Relaxed structures: P4/nmm BaZrN2(001) on P4mm BaTiO3(100)

1 cell of BaZrN2(001) on 1 of BaTiO3(100), with [010] along [010]; the film is strained by −3.0% and −4.5% in the plane and +4.7% along its normal. The learned potential PET-MAD placed the film on the substrate, for up to three pairs of terminations. DFT then relaxed up to 6 Å on each side of the interface, with the rest of the substrate held and the rest of the film rigid, and the same atoms of each slab alone.

The interface (11 Ba, 12 N, 15 O, 5 Ti and 6 Zr atoms), relaxed in r2SCAN+rVV10:
49
Lattice="3.9762 0 0 0 4.0379 0 0 0 57.6" pbc="T T F"
O 1.981 1.968 7.031
Ba 0.01 0.02 7.076
O 3.968 1.98 8.942
Ti 2.004 2.074 8.924
O 1.986 3.969 8.934
Ba 0.004 0.014 10.982
O 1.986 1.972 10.971
O 0 1.974 12.942
Ti 1.988 2.087 12.942
O 1.988 3.953 12.942
Ba 0 0.013 14.93
O 1.988 1.974 14.93
O 0 1.974 16.918
Ti 1.988 2.087 16.918
O 1.988 3.953 16.918
Ba 0 0.013 18.906
O 1.988 1.974 18.906
O 0.029 1.977 20.898
Ti 1.943 2.093 20.902
O 1.997 3.95 20.897
Ba 3.963 0.013 22.859
O 1.999 1.975 22.879
O 0.014 1.987 24.887
Ti 1.963 2.073 24.915
O 1.99 3.971 24.884
Ba 3.969 0.002 26.724
N 1.989 1.998 26.978
Zr 1.987 2.007 28.989
N 3.975 2.007 29.832
N 1.987 4.026 29.759
Zr 3.975 4.026 30.593
N 3.975 4.026 32.605
Ba 1.988 2.007 32.878
Ba 0 4.026 35.467
N 1.988 2.007 35.739
Zr 1.988 2.007 37.754
N 1.988 4.025 38.518
N 0 2.006 38.583
Zr 3.975 4.025 39.349
N 3.975 4.026 41.364
Ba 1.988 2.007 41.636
Ba 0 4.026 44.225
N 1.988 2.007 44.496
Zr 1.989 2.007 46.511
N 0.002 2.004 47.331
N 1.988 4.023 47.252
Zr 3.975 4.023 48.102
N 3.971 4.02 50.102
Ba 1.993 2.004 50.589

The strained slab of P4/nmm BaZrN2(001) alone (6 Ba, 12 N and 6 Zr atoms), relaxed in r2SCAN+rVV10:
24
Lattice="3.9762 0 0 0 4.0379 0 0 0 38.4" pbc="T T F"
Ba 0.009 4.026 7.267
N 1.985 2.006 7.639
Zr 1.989 2.007 9.645
N 1.989 4.026 10.407
N 0.001 2.007 10.485
Zr 0.001 4.026 11.24
N 3.975 4.027 13.255
Ba 1.988 2.007 13.527
Ba 0.001 4.026 16.116
N 1.988 2.007 16.388
Zr 1.988 2.007 18.403
N 0 2.006 19.233
N 1.988 4.026 19.167
Zr 0 4.026 19.999
N 3.975 4.027 22.013
Ba 1.988 2.007 22.285
Ba 0.001 4.026 24.874
N 1.988 2.007 25.146
Zr 1.99 2.007 27.161
N 1.989 4.023 27.901
N 0.003 2.004 27.981
Zr 3.975 4.024 28.751
N 3.972 4.02 30.752
Ba 1.993 2.004 31.239
